Relaxed point defects in UPt2Si (Pnma)

Each is one defect in a periodic cell, named by the atoms that it adds and removes. Nearby atoms may have rearranged, and its site needn't be the most stable one. Unless it was free, the lattice is the bulk crystal's, which may come from another functional.

One interstitial H atom (HPt16Si8U8, net moment 0.1 μB), relaxed in r2SCAN with the lattice free:
33
Lattice="0.0599 6.8295 -5.5311 0.1079 13.6735 0.0186 7.5932 -6.7619 11.0628" pbc="T T T"
U 0.432 8.536 -2
U 0.491 15.361 -1.984
Si 1.079 11.976 -0.852
Si 0.965 5.081 -0.849
H 2.711 6.978 -0.585
Pt 1.432 3.083 0.524
Pt 1.509 9.942 0.502
Pt 1.508 13.995 0.523
Pt 1.385 7.172 0.657
U 3.634 5.117 0.758
U 3.696 11.955 0.756
Si 3.004 1.725 1.891
Si 3.052 8.586 1.924
Pt 5.266 7.194 2.217
Pt 5.309 14.022 2.241
Pt 5.283 3.126 2.256
Pt 5.337 9.962 2.264
Pt 2.524 -0.331 3.189
Pt 2.538 3.746 3.257
Pt 2.624 6.517 3.302
Pt 2.604 10.592 3.303
Si 4.859 5.173 3.617
Si 4.901 11.983 3.633
U 4.24 1.803 4.766
U 4.261 8.572 4.769
Pt 6.371 -0.299 4.983
Pt 6.407 3.78 5.036
Pt 6.453 6.544 4.997
Pt 6.448 10.598 5.043
Si 6.821 1.719 6.392
Si 6.853 8.56 6.41
U 7.417 -1.652 7.527
U 7.442 5.165 7.558
